Relaxed structures from a DFT study of As on B's site at the coherent twin boundary on (111) in BN (F-43m)

They can include metastable forms and reference structures, such as a clean host or a free molecule. Learned potentials proposed many of the starting structures, and made any amorphous part.

A guest at one site (AsB191N192), relaxed in r2SCAN:
384
Lattice="7.6573 -4.4209 0 0 8.8419 0 0 0 33.382" pbc="T T T"
N 2.456 -0.264 1.372
N 4.009 2.425 1.372
N 6.394 -2.207 1.542
N 5.117 -0.007 1.519
N 1.263 2.218 1.535
N 6.415 2.209 1.534
N 0.003 4.408 1.542
N 2.558 4.428 1.534
N 7.653 4.413 1.534
N 5.144 4.464 1.535
N 1.259 6.576 1.535
N 3.847 6.603 1.534
B 3.869 3.765 2.029
B 1.226 8.03 2.029
B 7.655 -2.957 2.075
B 5.125 -2.938 2.063
B 3.834 -0.768 2.053
B 6.387 -0.74 2.06
B 5.134 1.485 2.053
B 1.283 3.691 2.075
B 6.388 3.689 2.063
B 0.002 5.872 2.063
B 2.552 5.886 2.063
As 2.841 1.307 2.191
N 7.633 -2.942 3.65
N 1.269 -0.728 3.633
N 3.811 -0.748 3.649
N 6.367 -0.729 3.636
N 5.106 1.495 3.649
N 7.649 1.479 3.637
N 1.259 3.702 3.65
N 3.817 3.685 3.633
N 6.374 3.692 3.635
N 2.542 5.897 3.635
N 5.096 5.899 3.637
N 2.436 1.541 3.953
B 5.091 -1.473 4.167
B 7.638 -1.463 4.167
B 3.822 0.741 4.203
B 6.374 0.748 4.167
B 5.099 2.956 4.165
B 7.645 2.953 4.16
B 1.262 5.172 4.164
B 3.818 5.165 4.16
B 6.361 5.163 4.164
B 2.541 7.369 4.165
B 1.208 0.746 4.251
B 2.51 3.001 4.251
N 5.094 -1.467 5.734
N 7.644 -1.466 5.735
N 6.37 0.742 5.734
N 5.091 2.957 5.734
N 7.64 2.953 5.732
N 1.263 5.171 5.735
N 3.815 5.169 5.732
N 6.363 5.162 5.735
N 2.537 7.375 5.734
N 1.231 0.726 5.79
N 3.827 0.737 5.767
N 2.539 2.992 5.79
B 3.817 -2.201 6.253
B 6.366 -2.205 6.255
B 2.535 0.001 6.274
B 5.097 0.004 6.267
B 7.645 0.01 6.255
B 1.255 2.222 6.281
B 3.82 2.225 6.274
B 6.367 2.216 6.253
B 2.54 4.447 6.28
B 5.088 4.43 6.255
B 7.629 4.418 6.28
B 1.26 6.641 6.255
N 3.816 -2.202 7.819
N 6.369 -2.205 7.819
N 2.539 0.004 7.829
N 5.097 0.004 7.826
N 7.646 0.008 7.819
N 1.26 2.22 7.832
N 3.818 2.22 7.829
N 6.367 2.216 7.819
N 2.54 4.44 7.833
N 5.09 4.428 7.82
N 7.634 4.422 7.833
N 1.262 6.641 7.82
B 5.092 -2.94 8.343
B 3.818 -0.731 8.348
B 6.371 -0.731 8.346
B 5.095 1.479 8.348
B 7.644 1.481 8.343
B 6.364 3.689 8.35
B 2.54 5.907 8.35
B 7.641 -2.942 8.351
B 2.54 1.481 8.35
B 1.263 3.696 8.351
B 3.816 3.695 8.35
B 1.26 8.11 8.35
N 5.094 -2.941 9.919
N 7.645 -2.942 9.922
N 3.819 -0.731 9.921
N 6.372 -0.732 9.92
N 2.542 1.48 9.921
N 5.095 1.479 9.921
N 7.646 1.48 9.919
N 1.265 3.692 9.922
N 3.818 3.691 9.922
N 6.367 3.688 9.922
N 2.542 5.904 9.922
N 1.264 8.111 9.922
B 3.819 -2.204 10.443
B 6.37 -2.205 10.442
B 2.542 0.005 10.443
B 5.096 0.005 10.442
B 7.647 0.006 10.442
B 1.265 2.216 10.443
B 3.819 2.216 10.443
B 6.37 2.215 10.443
B 2.542 4.428 10.443
B 5.094 4.427 10.443
B 7.645 4.426 10.443
B 1.265 6.638 10.443
N 7.648 -4.416 12.002
N 3.821 -2.206 12.002
N 6.372 -2.206 12.002
N 2.544 0.005 12.001
N 5.097 0.005 12.001
N 7.649 0.005 12.002
N 1.268 2.215 12.002
N 3.82 2.215 12.001
N 6.373 2.215 12.002
N 2.544 4.426 12.002
N 5.096 4.426 12.002
N 1.267 6.636 12.002
B 6.373 -3.68 12.521
B 2.545 -1.469 12.521
B 5.097 -1.469 12.521
B 7.649 -1.469 12.521
B 1.268 0.741 12.521
B 3.821 0.741 12.521
B 6.373 0.741 12.521
B 2.545 2.952 12.521
B 5.097 2.952 12.521
B 7.649 2.951 12.521
B 1.268 5.162 12.521
B 3.821 5.162 12.521
N 6.375 -3.681 14.081
N 2.546 -1.47 14.081
N 5.099 -1.47 14.081
N 7.651 -1.47 14.081
N 1.27 0.74 14.081
N 3.823 0.74 14.081
N 6.375 0.74 14.081
N 2.546 2.951 14.081
N 5.099 2.951 14.081
N 7.651 2.951 14.081
N 1.27 5.161 14.081
N 3.823 5.161 14.081
B 5.099 -2.944 14.6
B 7.652 -2.944 14.6
B 1.271 -0.734 14.6
B 3.823 -0.734 14.6
B 6.376 -0.734 14.6
B 2.547 1.477 14.6
B 5.099 1.477 14.6
B 7.652 1.477 14.6
B 1.271 3.687 14.6
B 3.823 3.687 14.6
B 6.376 3.687 14.6
B 2.547 5.898 14.6
N 5.101 -2.945 16.16
N 7.654 -2.945 16.16
N 1.273 -0.735 16.16
N 3.825 -0.735 16.16
N 6.378 -0.735 16.16
N 2.549 1.476 16.16
N 5.101 1.476 16.16
N 7.654 1.476 16.16
N 1.273 3.686 16.16
N 3.825 3.686 16.16
N 6.377 3.686 16.16
N 2.549 5.896 16.16
B 7.654 -4.419 16.679
B 3.826 -2.209 16.679
B 6.378 -2.209 16.679
B 2.549 0.002 16.679
B 5.102 0.002 16.679
B 7.654 0.002 16.679
B 1.273 2.212 16.679
B 3.826 2.212 16.679
B 6.378 2.212 16.679
B 2.549 4.422 16.679
B 5.102 4.422 16.679
B 1.273 6.633 16.679
N 7.656 -4.42 18.239
N 3.828 -2.21 18.239
N 6.38 -2.21 18.239
N 2.551 0 18.239
N 5.104 0 18.239
N 7.656 0 18.239
N 1.275 2.211 18.239
N 3.828 2.211 18.239
N 6.38 2.211 18.239
N 2.551 4.421 18.239
N 5.104 4.421 18.239
N 1.275 6.632 18.239
B 6.381 -3.684 18.758
B 2.552 -1.473 18.758
B 5.104 -1.474 18.758
B 1.276 0.737 18.758
B 3.828 0.737 18.758
B 6.381 0.737 18.758
B -0.001 2.947 18.758
B 2.552 2.947 18.758
B 5.104 2.947 18.758
B 1.276 5.158 18.758
B 3.828 5.158 18.758
B -0.001 7.368 18.758
N 6.382 -3.685 20.318
N 2.554 -1.475 20.318
N 5.106 -1.475 20.318
N 1.278 0.736 20.318
N 3.83 0.736 20.318
N 6.382 0.736 20.318
N 0.001 2.946 20.318
N 2.554 2.946 20.318
N 5.106 2.946 20.318
N 1.278 5.157 20.318
N 3.83 5.157 20.318
N 0.001 7.367 20.318
B 5.107 -2.949 20.837
B 1.278 -0.738 20.837
B 3.831 -0.738 20.837
B 6.383 -0.738 20.837
B 0.002 1.472 20.837
B 2.554 1.472 20.837
B 5.107 1.472 20.837
B 1.278 3.683 20.837
B 3.831 3.683 20.837
B 6.383 3.683 20.837
B 0.002 5.893 20.837
B 2.554 5.893 20.837
N 5.109 -2.95 22.397
N 1.28 -0.739 22.397
N 3.832 -0.739 22.397
N 6.385 -0.739 22.397
N 0.004 1.471 22.397
N 2.556 1.471 22.397
N 5.109 1.471 22.397
N 1.28 3.682 22.397
N 3.832 3.682 22.397
N 6.385 3.682 22.397
N 0.004 5.892 22.397
N 2.556 5.892 22.397
B 3.833 -2.213 22.916
B 6.385 -2.213 22.916
B 0.004 -0.003 22.916
B 2.557 -0.003 22.916
B 5.109 -0.003 22.916
B 1.281 2.208 22.916
B 3.833 2.208 22.916
B 6.385 2.208 22.916
B 0.004 4.418 22.916
B 2.557 4.418 22.916
B 5.109 4.418 22.916
B 1.281 6.629 22.916
N 3.835 -2.214 24.475
N 6.387 -2.214 24.475
N 0.006 -0.004 24.475
N 2.559 -0.004 24.475
N 5.111 -0.004 24.475
N 1.282 2.207 24.475
N 3.835 2.207 24.475
N 6.387 2.207 24.475
N 0.006 4.417 24.475
N 2.559 4.417 24.475
N 5.111 4.417 24.475
N 1.282 6.628 24.475
B 6.388 -3.688 24.999
B 2.559 -1.478 24.999
B 5.112 -1.478 24.999
B 1.283 0.733 24.998
B 3.836 0.733 24.999
B 6.388 0.733 24.999
B 0.007 2.943 24.999
B 2.559 2.943 24.998
B 5.112 2.943 24.999
B 1.283 5.153 24.999
B 3.835 5.154 24.999
B 0.007 7.364 24.999
N 6.39 -3.689 26.571
N 2.561 -1.479 26.572
N 5.114 -1.479 26.572
N 1.286 0.732 26.571
N 3.838 0.731 26.572
N 6.39 0.732 26.572
N 0.009 2.942 26.572
N 2.561 2.941 26.571
N 5.114 2.942 26.572
N 1.285 5.152 26.571
N 3.837 5.152 26.571
N 0.009 7.363 26.571
B 3.838 -2.216 27.093
B 6.39 -2.216 27.094
B 0.01 -0.005 27.092
B 2.562 -0.006 27.093
B 5.115 -0.006 27.094
B 1.286 2.205 27.093
B 3.838 2.204 27.093
B 6.391 2.205 27.093
B 0.009 4.415 27.094
B 2.561 4.414 27.092
B 5.114 4.416 27.093
B 1.285 6.625 27.093
N 0.013 -0.005 28.649
N 2.563 4.412 28.649
N 6.392 -2.216 28.654
N 2.564 -0.007 28.653
N 5.117 -0.007 28.653
N 1.287 2.204 28.652
N 3.84 2.203 28.653
N 6.393 2.204 28.653
N 0.01 4.414 28.654
N 5.117 4.415 28.652
N 1.287 6.624 28.652
N 3.84 6.624 28.653
B 5.116 -2.954 29.173
B 1.288 -0.744 29.17
B 3.842 -0.744 29.173
B 6.392 -0.743 29.175
B 0.011 1.468 29.171
B 2.564 1.467 29.172
B 5.117 1.466 29.173
B 1.286 3.677 29.171
B 3.841 3.677 29.17
B 6.397 3.681 29.167
B 0.011 5.888 29.173
B 2.563 5.882 29.167
N 5.118 -2.955 30.736
N 3.843 -0.747 30.733
N 6.394 -0.744 30.739
N 0.012 1.469 30.732
N 2.564 1.467 30.734
N 5.12 1.466 30.733
N 1.286 3.676 30.732
N 3.844 3.677 30.728
N 6.404 3.683 30.722
N 0.013 5.887 30.736
N 2.564 5.875 30.722
N 1.29 8.095 30.728
B 1.285 0.73 31.247
B 2.562 2.943 31.247
B 5.136 2.949 31.234
B 2.567 7.34 31.234
B 6.397 -3.687 31.253
B 5.117 -1.482 31.259
B 3.842 0.729 31.255
B 6.394 0.73 31.259
B 0.012 2.94 31.257
B 1.287 5.146 31.253
B 3.842 5.146 31.252
B 0.017 7.362 31.252
N 6.398 -3.683 32.819
N 5.118 -1.483 32.824
N 1.28 0.725 32.807
N 3.838 0.732 32.823
N 6.395 0.73 32.824
N 0.014 2.939 32.826
N 2.565 2.949 32.807
N 5.153 2.96 32.773
N 1.284 5.142 32.819
N 3.845 5.145 32.819
N 2.565 7.32 32.773
N 0.019 7.36 32.819
B 2.532 -0.069 33.273
B 5.118 -0.008 33.345
B 1.294 2.2 33.337
B 6.406 2.206 33.339
B 3.878 2.262 33.273
B 2.562 4.417 33.343
B 5.132 4.428 33.336
B 1.283 6.604 33.336
B 3.844 6.612 33.339
B 0.008 8.835 33.343
B 6.395 -2.213 33.351
B 0.01 4.41 33.351

A guest at one site (AsB191N192), relaxed in r2SCAN:
384
Lattice="7.6573 -4.4209 0 0 8.8419 0 0 0 33.382" pbc="T T T"
N 2.648 -0.264 1.371
N 1.096 2.425 1.371
N 6.347 -2.213 1.533
N 5.108 -0.008 1.533
N 7.618 0.043 1.535
N 3.841 2.218 1.534
N 6.368 2.214 1.541
N 2.547 4.428 1.533
N 5.101 4.407 1.541
N 7.646 4.414 1.519
N 1.257 6.602 1.533
N 3.846 6.576 1.535
B 3.879 -0.813 2.029
B 1.236 3.765 2.029
B 7.627 -2.936 2.053
B 6.373 -0.732 2.063
B 5.107 1.464 2.075
B 7.637 1.482 2.062
B 3.822 3.691 2.075
B 6.375 3.68 2.06
B 2.553 5.885 2.063
B 5.102 5.872 2.062
B 1.271 8.073 2.053
As 2.264 1.307 2.19
N 5.113 -2.942 3.637
N 7.656 -2.927 3.648
N 3.835 -0.728 3.632
N 6.388 -0.73 3.634
N 5.129 1.479 3.649
N 1.287 3.685 3.632
N 3.845 3.702 3.649
N 6.395 3.692 3.636
N 0.009 5.899 3.637
N 2.562 5.897 3.634
N 1.294 8.093 3.648
N 2.669 1.541 3.952
B 6.388 -3.673 4.166
B 2.563 -1.473 4.164
B 5.116 -1.468 4.16
B 1.283 0.74 4.202
B 6.4 0.742 4.164
B 0.006 2.956 4.164
B 5.124 2.958 4.166
B 1.287 5.165 4.16
B 3.843 5.172 4.164
B 0.013 7.369 4.166
B 3.896 0.746 4.251
B 2.595 3.001 4.251
N 6.392 -3.679 5.733
N 2.568 -1.467 5.733
N 5.122 -1.468 5.731
N 6.399 0.741 5.735
N 0.014 2.957 5.733
N 5.118 2.955 5.734
N 1.289 5.169 5.731
N 3.842 5.171 5.735
N 0.01 7.375 5.733
N 1.277 0.737 5.766
N 3.874 0.726 5.789
N 2.565 2.992 5.789
B 3.844 -2.201 6.254
B 6.395 -2.205 6.252
B 0.008 0.004 6.266
B 2.569 0 6.273
B 5.133 -0.003 6.279
B 1.285 2.224 6.273
B 3.849 2.222 6.28
B 6.395 2.216 6.254
B 0.016 4.429 6.254
B 2.565 4.447 6.279
B 5.117 4.43 6.254
B 1.288 6.641 6.252
N 3.843 -2.201 7.819
N 6.395 -2.205 7.818
N 0.007 0.004 7.825
N 2.566 0.004 7.828
N 5.128 0.001 7.833
N 1.287 2.219 7.828
N 3.845 2.22 7.831
N 6.393 2.216 7.819
N 0.015 4.428 7.819
N 2.565 4.44 7.833
N 5.116 4.428 7.819
N 1.288 6.64 7.818
B 5.117 -2.94 8.343
B 1.286 -0.731 8.347
B 3.844 -0.732 8.349
B 6.398 -0.733 8.349
B 0.01 1.479 8.347
B 2.564 1.48 8.349
B 1.288 3.695 8.349
B 6.391 3.69 8.346
B 0.013 5.902 8.343
B 2.565 5.907 8.349
B 5.121 1.479 8.35
B 3.841 3.695 8.35
N 5.116 -2.941 9.918
N 1.286 -0.731 9.92
N 3.84 -0.731 9.921
N 6.394 -0.733 9.921
N 0.01 1.479 9.92
N 2.563 1.48 9.921
N 5.117 1.479 9.921
N 1.287 3.691 9.921
N 3.839 3.692 9.921
N 6.39 3.689 9.919
N 0.011 5.901 9.918
N 2.563 5.904 9.921
B 3.839 -2.204 10.442
B 6.391 -2.206 10.442
B 0.009 0.005 10.441
B 2.562 0.005 10.442
B 5.116 0.005 10.443
B 1.286 2.216 10.442
B 3.839 2.216 10.442
B 6.392 2.216 10.442
B 0.011 4.427 10.442
B 2.562 4.428 10.443
B 5.115 4.427 10.442
B 1.286 6.638 10.442
N 3.837 -2.206 12.001
N 6.389 -2.206 12.001
N 0.008 0.004 12.001
N 2.561 0.004 12.001
N 5.114 0.004 12.001
N 1.284 2.215 12.001
N 3.837 2.215 12.001
N 6.39 2.215 12.001
N 0.008 4.426 12.001
N 2.561 4.426 12.001
N 5.113 4.426 12.001
N 1.284 6.636 12.001
B 6.389 -3.68 12.52
B 2.56 -1.47 12.52
B 5.113 -1.47 12.521
B 1.284 0.741 12.52
B 3.836 0.741 12.52
B 6.389 0.741 12.52
B 0.008 2.952 12.52
B 2.56 2.952 12.52
B 5.113 2.952 12.52
B 1.284 5.162 12.521
B 3.837 5.162 12.52
B 0.008 7.372 12.52
N 6.387 -3.681 14.08
N 2.558 -1.47 14.08
N 5.111 -1.471 14.08
N 1.282 0.74 14.08
N 3.835 0.74 14.08
N 6.387 0.74 14.08
N 0.006 2.95 14.08
N 2.558 2.95 14.08
N 5.111 2.95 14.08
N 1.282 5.161 14.08
N 3.835 5.161 14.08
N 0.006 7.371 14.08
B 5.11 -2.944 14.599
B 1.281 -0.734 14.599
B 3.834 -0.734 14.599
B 6.386 -0.734 14.599
B 0.005 1.476 14.599
B 2.558 1.476 14.599
B 5.11 1.476 14.599
B 1.281 3.687 14.599
B 3.834 3.687 14.599
B 6.386 3.687 14.599
B 0.005 5.897 14.599
B 2.558 5.897 14.599
N 5.108 -2.946 16.159
N 1.28 -0.735 16.159
N 3.832 -0.735 16.159
N 6.385 -0.735 16.159
N 0.003 1.475 16.159
N 2.556 1.475 16.159
N 5.108 1.475 16.159
N 1.28 3.686 16.159
N 3.832 3.686 16.159
N 6.384 3.686 16.159
N 0.003 5.896 16.159
N 2.556 5.896 16.159
B 3.831 -2.209 16.678
B 6.384 -2.209 16.678
B 0.003 0.001 16.678
B 2.555 0.001 16.678
B 5.108 0.001 16.678
B 1.279 2.212 16.678
B 3.831 2.212 16.678
B 6.384 2.212 16.678
B 0.003 4.422 16.678
B 2.555 4.422 16.678
B 5.108 4.422 16.678
B 1.279 6.633 16.678
N 3.83 -2.21 18.238
N 6.382 -2.21 18.238
N 0.001 0 18.238
N 2.553 0 18.238
N 5.106 0 18.238
N 1.277 2.211 18.238
N 3.83 2.211 18.238
N 6.382 2.211 18.238
N 0.001 4.421 18.238
N 2.553 4.421 18.238
N 5.106 4.421 18.238
N 1.277 6.632 18.238
B 6.381 -3.684 18.757
B 2.553 -1.474 18.757
B 5.105 -1.474 18.757
B 1.277 0.737 18.757
B 3.829 0.737 18.757
B 6.381 0.737 18.757
B 0 2.947 18.757
B 2.553 2.947 18.757
B 5.105 2.947 18.757
B 1.277 5.158 18.757
B 3.829 5.158 18.757
B 0 7.368 18.757
N 5.103 -1.475 20.317
N 7.656 -1.475 20.317
N 1.275 0.736 20.317
N 3.827 0.736 20.317
N 6.38 0.736 20.317
N 2.551 2.946 20.317
N 5.103 2.946 20.317
N 7.656 2.946 20.317
N 1.275 5.157 20.317
N 3.827 5.157 20.317
N 6.38 5.157 20.317
N 2.551 7.367 20.317
B 7.655 -2.949 20.836
B 3.827 -0.738 20.836
B 6.379 -0.738 20.836
B 2.55 1.472 20.836
B 5.103 1.472 20.836
B 7.655 1.472 20.836
B 1.274 3.683 20.836
B 3.827 3.683 20.836
B 6.379 3.683 20.836
B 2.55 5.893 20.836
B 5.103 5.893 20.836
B 1.274 8.104 20.836
N 7.653 -2.95 22.396
N 3.825 -0.739 22.396
N 6.377 -0.739 22.396
N 2.548 1.471 22.396
N 5.101 1.471 22.396
N 7.653 1.471 22.396
N 1.272 3.682 22.396
N 3.825 3.682 22.396
N 6.377 3.682 22.396
N 2.548 5.892 22.396
N 5.101 5.892 22.396
N 1.272 8.103 22.396
B 6.377 -2.213 22.915
B 2.548 -0.003 22.915
B 5.1 -0.003 22.915
B 7.653 -0.003 22.915
B 1.272 2.208 22.915
B 3.824 2.208 22.915
B 6.377 2.208 22.915
B 2.548 4.418 22.915
B 5.1 4.418 22.915
B 7.653 4.418 22.915
B 1.272 6.629 22.915
B 3.824 6.629 22.915
N 6.375 -2.214 24.475
N 2.546 -0.004 24.475
N 5.098 -0.004 24.475
N 7.651 -0.004 24.475
N 1.27 2.206 24.475
N 3.822 2.207 24.474
N 6.375 2.207 24.475
N 2.546 4.417 24.475
N 5.099 4.417 24.475
N 7.651 4.417 24.475
N 1.27 6.628 24.475
N 3.822 6.627 24.475
B 5.098 -1.478 24.998
B 7.65 -1.478 24.998
B 1.269 0.732 24.998
B 3.821 0.733 24.998
B 6.374 0.733 24.998
B 2.545 2.943 24.998
B 5.098 2.943 24.998
B 7.65 2.943 24.998
B 1.269 5.153 24.998
B 3.822 5.153 24.998
B 6.374 5.153 24.998
B 2.545 7.364 24.998
N 5.096 -1.479 26.57
N 7.648 -1.479 26.571
N 1.267 0.731 26.571
N 3.819 0.732 26.57
N 6.372 0.732 26.57
N 2.543 2.941 26.57
N 5.096 2.942 26.571
N 7.648 2.942 26.571
N 1.267 5.152 26.57
N 3.82 5.152 26.57
N 6.372 5.152 26.571
N 2.543 7.363 26.571
B 6.371 -2.216 27.093
B 2.542 -0.006 27.093
B 5.094 -0.005 27.091
B 7.648 -0.005 27.092
B 1.266 2.204 27.093
B 3.819 2.205 27.092
B 6.372 2.205 27.093
B 2.543 4.414 27.091
B 5.096 4.415 27.093
B 7.647 4.415 27.093
B 1.267 6.625 27.093
B 3.82 6.625 27.092
N 5.092 -0.005 28.648
N 2.542 4.411 28.648
N 6.369 -2.217 28.652
N 2.54 -0.007 28.652
N 7.645 -0.006 28.651
N 1.264 2.203 28.652
N 3.818 2.204 28.652
N 6.37 2.205 28.653
N 5.095 4.414 28.653
N 7.645 4.414 28.653
N 1.265 6.624 28.652
N 3.818 6.623 28.651
B 7.645 -2.955 29.172
B 3.817 -0.744 29.169
B 6.365 -0.74 29.167
B 2.54 1.466 29.172
B 5.094 1.468 29.17
B 7.646 1.467 29.172
B 1.264 3.677 29.169
B 3.819 3.677 29.17
B 6.37 3.677 29.175
B 2.541 5.882 29.167
B 5.093 5.888 29.172
B 1.263 8.098 29.172
N 7.642 -2.955 30.732
N 3.815 -0.747 30.728
N 6.358 -0.738 30.722
N 2.54 1.466 30.733
N 5.093 1.469 30.731
N 7.644 1.466 30.735
N 1.261 3.677 30.728
N 3.819 3.676 30.731
N 6.368 3.676 30.739
N 2.54 5.875 30.722
N 5.092 5.887 30.735
N 1.262 8.095 30.732
B 7.626 -1.473 31.234
B 3.82 0.73 31.247
B 2.542 2.943 31.247
B 2.538 7.34 31.234
B 5.088 -1.48 31.251
B 1.263 0.729 31.254
B 6.365 0.734 31.252
B 5.093 2.94 31.256
B 7.645 2.939 31.258
B 1.262 5.146 31.251
B 3.818 5.145 31.252
B 6.368 5.151 31.258
N 5.086 -1.482 32.819
N 7.609 -1.461 32.772
N 1.267 0.731 32.822
N 3.824 0.725 32.806
N 6.364 0.738 32.818
N 2.54 2.949 32.806
N 5.09 2.939 32.825
N 7.644 2.938 32.824
N 1.26 5.145 32.819
N 3.821 5.142 32.818
N 6.367 5.151 32.824
N 2.539 7.32 32.772
B 6.356 -2.215 33.338
B 2.572 -0.069 33.272
B 5.097 -0.007 33.342
B 7.63 0.007 33.335
B 3.811 2.2 33.336
B 1.226 2.262 33.272
B 2.542 4.417 33.342
B 7.644 4.413 33.344
B 1.26 6.612 33.338
B 3.822 6.604 33.335
B 6.367 2.207 33.35
B 5.095 4.409 33.35
